Relaxed structures from a DFT study of RuO4 adsorbed on amorphous Si3N4 with 4.3 NH2 and 4.3 NH per nm²

They can include metastable forms and reference structures, such as a clean host or a free molecule. Learned potentials proposed many of the starting structures, and made any amorphous part.

A slab (H28N46O4RuSi31), relaxed in r2SCAN+rVV10 with the first 39 atoms held:
110
Lattice="10.7284 0 0 0.5929 10.8538 0 0 0 26" pbc="T T F"
H 2.188 4.547 5
H 5.754 2.33 5.18
H 10.494 4.261 5.169
H 3.997 7.335 5.398
H 6.981 8.052 5.417
H 3.483 2.948 5.589
H 6.258 10.457 5.727
H 5.228 4.859 5.786
Si 1.007 4.577 5.898
H 1.956 8.568 6.009
H 10.335 1.802 6.179
N 3.734 6.919 6.282
Si 5.192 1.868 6.478
N 3.711 2.662 6.536
N 8.811 6.255 6.483
H 2.967 10.382 6.474
N 5.474 0.144 6.553
H 8.732 0.884 6.606
H 11.187 8.916 6.608
N 0.959 6.191 6.706
Si 7.428 7.49 6.714
N 8.138 0.096 6.828
Si 4.791 5.75 6.882
Si 2.231 7.385 6.867
N 10.335 8.554 7.019
N 1.193 3.546 7.276
Si 10.277 6.88 7.401
N 3.258 10.443 7.433
Si 10.619 2.415 7.501
N 6.178 6.616 7.522
Si 6.697 0.455 7.707
N 6.376 2.136 7.84
Si 2.889 3.427 7.774
Si 9.291 9.658 7.783
Si 8.696 4.95 7.914
N 7.897 8.588 7.904
N 9.094 3.269 7.985
N 3.942 4.813 8.137
N 2.371 7.853 8.543
Si 2.211 0.777 8.621
N 0.487 1.079 8.577
Si 3.514 9.25 8.629
Si 7.537 2.996 8.789
N 9.817 5.94 8.774
N 7.283 4.705 8.918
N 3.057 2.231 9.002
N 5.036 8.672 9.095
Si 6.734 8.957 9.145
Si 6.477 6.21 9.214
N 7.045 10.662 9.298
N 9.603 10.417 9.403
Si 3.963 5.061 9.847
N 3.288 10.505 9.827
Si 10.537 0.119 9.959
Si 1.919 7.037 10.109
N 7.212 7.575 10.117
Si 7.764 0.427 10.239
N 8.115 2.146 10.206
N 2.324 5.327 10.282
N 5.068 6.271 10.253
Si 10.014 5.634 10.426
Si 3.631 2.39 10.647
N 4.635 3.72 10.614
N 10.6 4.027 10.731
Si 4.656 7.903 10.658
N 11.04 6.966 10.802
N 0.841 9.527 10.776
Si 9.57 2.671 11.167
N 2.994 7.934 11.169
N 10.539 1.238 11.301
Si 4.193 10.58 11.303
N 4.524 1.127 11.376
Si 1.492 4.215 11.396
N 8.622 5.737 11.417
H 5.165 3.86 11.471
N 2.207 2.635 11.599
N 5.221 9.213 11.646
Si 7.779 7.179 11.676
Si 10.594 8.392 11.661
H 7.368 10.115 11.82
N 7.221 0.185 11.883
Si 2.073 9.242 11.963
H 8.53 4.997 12.109
N 8.907 8.451 12.146
Si 1.272 1.341 12.303
N 2.846 10.706 12.398
Si 5.83 1.124 12.483
H 5.342 9.056 12.642
N 8.998 3.122 12.743
H 7.073 3.13 12.813
N 1.555 4.928 12.949
N 6.156 2.721 12.992
H 6.057 6.236 12.995
N 6.667 7.039 12.967
N 0.891 8.616 13.033
H 1.331 5.9 13.085
H 9.741 3.599 13.248
H 8.773 2.306 13.31
O 8.778 8.82 13.513
O 5.599 0.089 13.734
H 1.353 4.354 13.754
N 0.816 1.854 13.876
H 6.956 7.312 13.895
H 0.969 8.086 13.883
H 5.895 2.9 13.953
O 8.916 0.552 14.23
Ru 8.103 10.45 14.191
H 10.753 1.361 14.275
H 1.581 1.829 14.54
O 7.477 9.967 15.694

A slab (H28N46O4RuSi31), relaxed in r2SCAN+rVV10 with the first 39 atoms held:
110
Lattice="10.7284 0 0 0.5929 10.8538 0 0 0 26" pbc="T T F"
H 2.188 4.547 5
H 5.754 2.33 5.18
H 10.494 4.261 5.169
H 3.997 7.335 5.398
H 6.981 8.052 5.417
H 3.483 2.948 5.589
H 6.258 10.457 5.727
H 5.228 4.859 5.786
Si 1.007 4.577 5.898
H 1.956 8.568 6.009
H 10.335 1.802 6.179
N 3.734 6.919 6.282
Si 5.192 1.868 6.478
N 3.711 2.662 6.536
N 8.811 6.255 6.483
H 2.967 10.382 6.474
N 5.474 0.144 6.553
H 8.732 0.884 6.606
H 11.187 8.916 6.608
N 0.959 6.191 6.706
Si 7.428 7.49 6.714
N 8.138 0.096 6.828
Si 4.791 5.75 6.882
Si 2.231 7.385 6.867
N 10.335 8.554 7.019
N 1.193 3.546 7.276
Si 10.277 6.88 7.401
N 3.258 10.443 7.433
Si 10.619 2.415 7.501
N 6.178 6.616 7.522
Si 6.697 0.455 7.707
N 6.376 2.136 7.84
Si 2.889 3.427 7.774
Si 9.291 9.658 7.783
Si 8.696 4.95 7.914
N 7.897 8.588 7.904
N 9.094 3.269 7.985
N 3.942 4.813 8.137
N 2.371 7.853 8.543
Si 2.26 0.795 8.616
N 0.538 1.137 8.563
Si 3.484 9.261 8.63
Si 7.494 3.03 8.841
N 9.805 5.958 8.788
N 7.274 4.743 8.889
N 3.077 2.26 8.995
N 4.982 8.631 8.999
Si 6.642 8.918 9.043
Si 6.427 6.203 9.215
N 7.103 10.531 9.344
N 9.644 10.519 9.318
Si 3.925 5.099 9.821
N 3.427 10.558 9.806
Si 10.525 0.267 9.903
Si 1.962 7.078 10.103
N 7.039 7.59 10.101
N 5.009 6.295 10.221
N 2.302 5.354 10.281
N 7.784 2.465 10.463
Si 10.033 5.748 10.454
Si 8.423 10.336 10.515
Si 3.666 2.452 10.614
N 4.65 3.793 10.585
Si 4.7 7.946 10.621
N 0.96 9.679 10.616
N 10.527 4.116 10.844
N 11.109 7.055 10.763
N 3.031 8.006 11.136
N 4.741 1.268 11.233
N 10.489 1.359 11.273
Si 9.426 2.767 11.287
Si 4.375 10.708 11.266
Si 1.465 4.256 11.369
Si 10.633 8.577 11.435
N 8.955 8.86 11.381
H 5.074 4.034 11.477
N 8.729 6.026 11.521
Si 6.444 1.777 11.552
N 2.236 2.712 11.573
Si 7.909 7.507 11.556
N 5.26 9.28 11.588
Si 2.139 9.373 11.847
N 7.381 0.39 11.899
Si 1.279 1.418 12.231
H 8.572 5.317 12.231
N 2.937 10.841 12.311
H 5.763 9.121 12.456
H 7.863 10.68 12.729
N 6.165 2.848 12.854
N 8.985 3.184 12.914
O 4.24 5.824 12.914
N 0.861 8.81 12.882
N 1.546 5.006 12.966
H 1.164 5.948 12.962
N 7.006 7.624 13.03
H 6.855 3.481 13.225
H 6.299 6.914 13.198
H 8.479 2.443 13.387
H 5.341 2.739 13.426
H 9.836 3.315 13.454
H 1.042 4.465 13.664
H 0.97 8.179 13.663
N 0.816 1.923 13.817
H 7.568 7.718 13.866
H 0.167 1.302 14.285
H 1.616 2.068 14.425
Ru 3.647 5.368 14.438
O 3.343 3.702 14.598
O 2.457 6.4 15.069
O 4.985 5.628 15.449

A slab (H28N46O4RuSi31), relaxed in r2SCAN+rVV10 with the first 39 atoms held:
110
Lattice="10.7284 0 0 0.5929 10.8538 0 0 0 26" pbc="T T F"
H 2.188 4.547 5
H 5.754 2.33 5.18
H 10.494 4.261 5.169
H 3.997 7.335 5.398
H 6.981 8.052 5.417
H 3.483 2.948 5.589
H 6.258 10.457 5.727
H 5.228 4.859 5.786
Si 1.007 4.577 5.898
H 1.956 8.568 6.009
H 10.335 1.802 6.179
N 3.734 6.919 6.282
Si 5.192 1.868 6.478
N 3.711 2.662 6.536
N 8.811 6.255 6.483
H 2.967 10.382 6.474
N 5.474 0.144 6.553
H 8.732 0.884 6.606
H 11.187 8.916 6.608
N 0.959 6.191 6.706
Si 7.428 7.49 6.714
N 8.138 0.096 6.828
Si 4.791 5.75 6.882
Si 2.231 7.385 6.867
N 10.335 8.554 7.019
N 1.193 3.546 7.276
Si 10.277 6.88 7.401
N 3.258 10.443 7.433
Si 10.619 2.415 7.501
N 6.178 6.616 7.522
Si 6.697 0.455 7.707
N 6.376 2.136 7.84
Si 2.889 3.427 7.774
Si 9.291 9.658 7.783
Si 8.696 4.95 7.914
N 7.897 8.588 7.904
N 9.094 3.269 7.985
N 3.942 4.813 8.137
N 2.371 7.853 8.543
Si 2.26 0.795 8.616
N 0.538 1.137 8.563
Si 3.484 9.261 8.63
Si 7.494 3.03 8.841
N 9.805 5.958 8.788
N 7.273 4.743 8.889
N 3.078 2.26 8.995
N 4.981 8.631 8.999
Si 6.642 8.918 9.043
Si 6.427 6.204 9.216
N 7.103 10.531 9.344
N 9.643 10.519 9.318
Si 3.925 5.099 9.821
N 3.427 10.558 9.806
Si 10.524 0.267 9.903
Si 1.962 7.078 10.103
N 7.038 7.591 10.101
N 5.009 6.294 10.221
N 2.302 5.354 10.28
N 7.784 2.465 10.463
Si 10.033 5.748 10.454
Si 8.422 10.335 10.516
Si 3.665 2.452 10.614
N 4.649 3.794 10.586
Si 4.7 7.945 10.621
N 0.959 9.68 10.616
N 10.527 4.116 10.843
N 11.109 7.055 10.763
N 3.03 8.006 11.136
N 4.741 1.267 11.233
N 10.488 1.359 11.273
Si 9.426 2.767 11.286
Si 4.375 10.708 11.266
Si 1.465 4.256 11.368
Si 10.633 8.576 11.436
N 8.955 8.86 11.382
H 5.075 4.034 11.476
N 8.729 6.026 11.522
Si 6.445 1.777 11.551
N 2.234 2.711 11.571
Si 7.909 7.506 11.557
N 5.259 9.28 11.59
Si 2.139 9.374 11.847
N 7.38 0.39 11.898
Si 1.278 1.418 12.23
H 8.57 5.315 12.229
N 2.936 10.842 12.311
H 5.763 9.121 12.457
H 7.866 10.682 12.731
N 6.167 2.847 12.852
N 8.984 3.186 12.913
O 4.251 5.841 12.928
N 0.862 8.811 12.882
N 1.551 5.002 12.966
H 1.162 5.941 12.968
N 7.001 7.618 13.029
H 6.856 3.483 13.221
H 6.286 6.913 13.185
H 8.477 2.445 13.388
H 5.339 2.748 13.419
H 9.835 3.318 13.453
H 1.053 4.452 13.661
H 0.972 8.177 13.662
N 0.813 1.924 13.816
H 7.559 7.698 13.869
H 0.158 1.305 14.28
H 1.613 2.058 14.426
Ru 3.656 5.361 14.444
O 3.367 3.69 14.575
O 2.454 6.372 15.086
O 4.987 5.619 15.463

A slab (H28N46O4RuSi31), relaxed in r2SCAN+rVV10 with the first 39 atoms held:
110
Lattice="10.7284 0 0 0.5929 10.8538 0 0 0 26" pbc="T T F"
H 2.188 4.547 5
H 5.754 2.33 5.18
H 10.494 4.261 5.169
H 3.997 7.335 5.398
H 6.981 8.052 5.417
H 3.483 2.948 5.589
H 6.258 10.457 5.727
H 5.228 4.859 5.786
Si 1.007 4.577 5.898
H 1.956 8.568 6.009
H 10.335 1.802 6.179
N 3.734 6.919 6.282
Si 5.192 1.868 6.478
N 3.711 2.662 6.536
N 8.811 6.255 6.483
H 2.967 10.382 6.474
N 5.474 0.144 6.553
H 8.732 0.884 6.606
H 11.187 8.916 6.608
N 0.959 6.191 6.706
Si 7.428 7.49 6.714
N 8.138 0.096 6.828
Si 4.791 5.75 6.882
Si 2.231 7.385 6.867
N 10.335 8.554 7.019
N 1.193 3.546 7.276
Si 10.277 6.88 7.401
N 3.258 10.443 7.433
Si 10.619 2.415 7.501
N 6.178 6.616 7.522
Si 6.697 0.455 7.707
N 6.376 2.136 7.84
Si 2.889 3.427 7.774
Si 9.291 9.658 7.783
Si 8.696 4.95 7.914
N 7.897 8.588 7.904
N 9.094 3.269 7.985
N 3.942 4.813 8.137
N 2.371 7.853 8.543
Si 2.263 0.797 8.613
N 0.541 1.135 8.56
Si 3.479 9.257 8.626
Si 7.496 3.028 8.84
N 9.8 5.962 8.788
N 7.271 4.741 8.886
N 3.078 2.261 8.995
N 4.98 8.622 8.991
Si 6.645 8.918 9.043
Si 6.426 6.198 9.221
N 7.104 10.531 9.343
N 9.646 10.519 9.315
Si 3.913 5.098 9.823
N 3.44 10.556 9.801
Si 10.526 0.266 9.9
Si 1.959 7.071 10.101
N 7.034 7.591 10.103
N 5.01 6.284 10.24
N 2.287 5.351 10.261
N 7.788 2.464 10.46
Si 10.039 5.745 10.453
Si 8.427 10.343 10.514
Si 3.651 2.452 10.621
N 4.626 3.798 10.6
Si 4.697 7.937 10.617
N 0.975 9.684 10.614
N 10.532 4.117 10.834
N 11.107 7.061 10.757
N 3.034 7.997 11.133
N 4.746 1.273 11.223
N 10.476 1.356 11.266
Si 9.437 2.778 11.279
Si 4.39 10.712 11.258
Si 1.471 4.267 11.402
Si 10.64 8.582 11.425
N 8.962 8.866 11.37
Si 6.449 1.781 11.546
H 5.067 4.016 11.49
N 8.721 6.022 11.51
Si 7.924 7.512 11.548
N 2.218 2.694 11.574
N 5.264 9.276 11.566
N 7.376 0.39 11.9
Si 2.151 9.361 11.854
Si 1.265 1.403 12.224
H 8.591 5.331 12.241
N 2.947 10.838 12.299
H 5.867 9.149 12.373
H 7.826 10.682 12.727
N 6.182 2.889 12.82
N 9.012 3.201 12.912
N 0.858 8.82 12.878
N 1.632 4.982 12.95
N 7.042 7.67 13.033
H 1.402 5.954 13.085
H 6.932 3.453 13.19
H 6.374 6.947 13.276
H 8.586 2.439 13.429
H 9.854 3.454 13.421
H 5.443 2.696 13.478
H 0.956 8.184 13.654
N 0.787 1.808 13.832
H 1.445 4.422 13.768
H 7.611 7.873 13.845
O 5.583 10.739 14.125
H 10.72 1.274 14.162
O 3.736 8.683 14.194
H 1.531 1.679 14.51
Ru 4.451 9.925 15.099
O 2.674 0.131 15.687
O 5.284 9.256 16.407

A slab (H28N46O4RuSi31), relaxed in r2SCAN+rVV10 with the first 39 atoms held:
110
Lattice="10.7284 0 0 0.5929 10.8538 0 0 0 26" pbc="T T F"
H 2.188 4.547 5
H 5.754 2.33 5.18
H 10.494 4.261 5.169
H 3.997 7.335 5.398
H 6.981 8.052 5.417
H 3.483 2.948 5.589
H 6.258 10.457 5.727
H 5.228 4.859 5.786
Si 1.007 4.577 5.898
H 1.956 8.568 6.009
H 10.335 1.802 6.179
N 3.734 6.919 6.282
Si 5.192 1.868 6.478
N 3.711 2.662 6.536
N 8.811 6.255 6.483
H 2.967 10.382 6.474
N 5.474 0.144 6.553
H 8.732 0.884 6.606
H 11.187 8.916 6.608
N 0.959 6.191 6.706
Si 7.428 7.49 6.714
N 8.138 0.096 6.828
Si 4.791 5.75 6.882
Si 2.231 7.385 6.867
N 10.335 8.554 7.019
N 1.193 3.546 7.276
Si 10.277 6.88 7.401
N 3.258 10.443 7.433
Si 10.619 2.415 7.501
N 6.178 6.616 7.522
Si 6.697 0.455 7.707
N 6.376 2.136 7.84
Si 2.889 3.427 7.774
Si 9.291 9.658 7.783
Si 8.696 4.95 7.914
N 7.897 8.588 7.904
N 9.094 3.269 7.985
N 3.942 4.813 8.137
N 2.371 7.853 8.543
Si 2.209 0.777 8.621
N 0.485 1.078 8.578
Si 3.513 9.25 8.631
Si 7.537 2.996 8.788
N 9.817 5.941 8.773
N 7.281 4.705 8.915
N 3.053 2.233 9.005
N 5.036 8.677 9.104
Si 6.735 8.955 9.142
Si 6.476 6.21 9.215
N 7.04 10.662 9.293
N 9.599 10.416 9.405
Si 3.958 5.065 9.845
N 3.291 10.509 9.828
Si 10.533 0.117 9.961
Si 1.92 7.041 10.112
N 7.21 7.577 10.118
Si 7.755 0.423 10.237
N 8.108 2.145 10.21
N 2.321 5.33 10.284
N 5.067 6.272 10.251
Si 10.016 5.635 10.423
N 4.623 3.725 10.621
Si 3.617 2.395 10.653
N 10.603 4.026 10.72
Si 4.664 7.905 10.664
N 11.042 6.968 10.805
N 0.843 9.526 10.778
Si 9.569 2.675 11.165
N 2.999 7.938 11.172
N 10.53 1.236 11.302
Si 4.191 10.585 11.307
N 4.521 1.135 11.385
Si 1.487 4.217 11.397
N 8.62 5.729 11.404
H 5.107 3.887 11.502
N 2.197 2.633 11.609
Si 7.785 7.173 11.673
Si 10.596 8.392 11.67
N 5.222 9.221 11.666
H 7.288 10.124 11.775
N 7.189 0.17 11.87
Si 2.073 9.243 11.965
H 8.545 4.991 12.102
N 8.916 8.436 12.156
Si 1.259 1.336 12.309
N 2.846 10.709 12.401
Si 5.838 1.172 12.47
H 7.015 3.22 12.598
N 9.006 3.159 12.729
H 5.294 9.029 12.662
N 6.168 2.777 12.944
N 1.54 4.925 12.95
H 6.068 6.202 12.97
N 6.656 7.023 12.951
N 0.895 8.619 13.038
H 1.322 5.897 13.097
H 9.763 3.604 13.241
H 8.69 2.387 13.313
O 8.734 8.734 13.532
O 5.643 0.235 13.825
H 1.381 4.348 13.762
N 0.769 1.816 13.88
H 6.951 7.283 13.882
H 0.973 8.092 13.891
H 6.154 2.894 13.95
Ru 8.045 10.414 14.134
H 10.658 1.367 14.232
O 8.652 0.743 14.39
H 1.496 1.742 14.581
O 7.568 9.647 15.616

A slab (H28N46Si31), relaxed in r2SCAN+rVV10 with the first 39 atoms held:
105
Lattice="10.7284 0 0 0.5929 10.8538 0 0 0 26" pbc="T T F"
H 2.188 4.547 5
H 5.754 2.33 5.18
H 10.494 4.261 5.169
H 3.997 7.335 5.398
H 6.981 8.052 5.417
H 3.483 2.948 5.589
H 6.258 10.457 5.727
H 5.228 4.859 5.786
Si 1.007 4.577 5.898
H 1.956 8.568 6.009
H 10.335 1.802 6.179
N 3.734 6.919 6.282
Si 5.192 1.868 6.478
N 3.711 2.662 6.536
N 8.811 6.255 6.483
H 2.967 10.382 6.474
N 5.474 0.144 6.553
H 8.732 0.884 6.606
H 11.187 8.916 6.608
N 0.959 6.191 6.706
Si 7.428 7.49 6.714
N 8.138 0.096 6.828
Si 4.791 5.75 6.882
Si 2.231 7.385 6.867
N 10.335 8.554 7.019
N 1.193 3.546 7.276
Si 10.277 6.88 7.401
N 3.258 10.443 7.433
Si 10.619 2.415 7.501
N 6.178 6.616 7.522
Si 6.697 0.455 7.707
N 6.376 2.136 7.84
Si 2.889 3.427 7.774
Si 9.291 9.658 7.783
Si 8.696 4.95 7.914
N 7.897 8.588 7.904
N 9.094 3.269 7.985
N 3.942 4.813 8.137
N 2.371 7.853 8.543
Si 2.25 0.786 8.615
N 0.527 1.107 8.574
Si 3.518 9.252 8.631
Si 7.495 3.017 8.789
N 9.816 5.946 8.785
N 7.281 4.715 8.921
N 3.07 2.256 9.003
N 5.037 8.666 9.04
Si 6.721 8.946 9.131
Si 6.471 6.227 9.235
N 9.651 10.489 9.349
N 7.064 10.637 9.293
Si 3.939 5.105 9.821
N 3.391 10.548 9.816
Si 10.575 0.158 9.938
Si 1.94 7.071 10.126
N 7.13 7.6 10.132
N 5.05 6.282 10.248
Si 7.792 0.273 10.269
N 7.834 2.161 10.341
N 2.314 5.341 10.28
Si 10.018 5.716 10.46
Si 3.627 2.451 10.629
N 4.641 3.776 10.594
Si 4.725 7.938 10.634
N 0.913 9.587 10.726
N 10.554 4.071 10.812
N 11.098 7.005 10.827
N 3.057 7.975 11.142
N 4.659 1.247 11.305
N 10.526 1.293 11.278
Si 9.537 2.715 11.255
Si 4.324 10.663 11.282
Si 1.482 4.263 11.406
N 8.626 5.849 11.43
H 5.097 4.046 11.454
N 2.223 2.684 11.608
N 5.282 9.282 11.6
Si 7.928 7.407 11.665
Si 10.582 8.482 11.655
Si 6.276 1.653 11.755
N 7.358 0.354 11.928
N 8.981 8.652 11.945
Si 2.143 9.297 11.902
H 8.549 5.167 12.173
Si 1.294 1.365 12.258
N 2.933 10.79 12.345
H 7.901 10.317 12.422
H 5.637 9.076 12.527
N 8.95 3.08 12.844
N 6.154 2.817 12.964
N 1.594 4.971 12.967
H 6.197 6.447 13.016
N 6.786 7.269 12.98
N 0.976 8.715 12.998
H 1.296 5.93 13.072
H 8.63 2.241 13.319
H 5.257 3.069 13.345
H 6.941 3.381 13.253
H 9.72 3.446 13.397
N 0.782 1.818 13.849
H 1.323 4.402 13.756
H 1.092 8.127 13.805
H 7.183 7.441 13.893
H 10.791 1.207 14.219
H 1.55 1.809 14.511
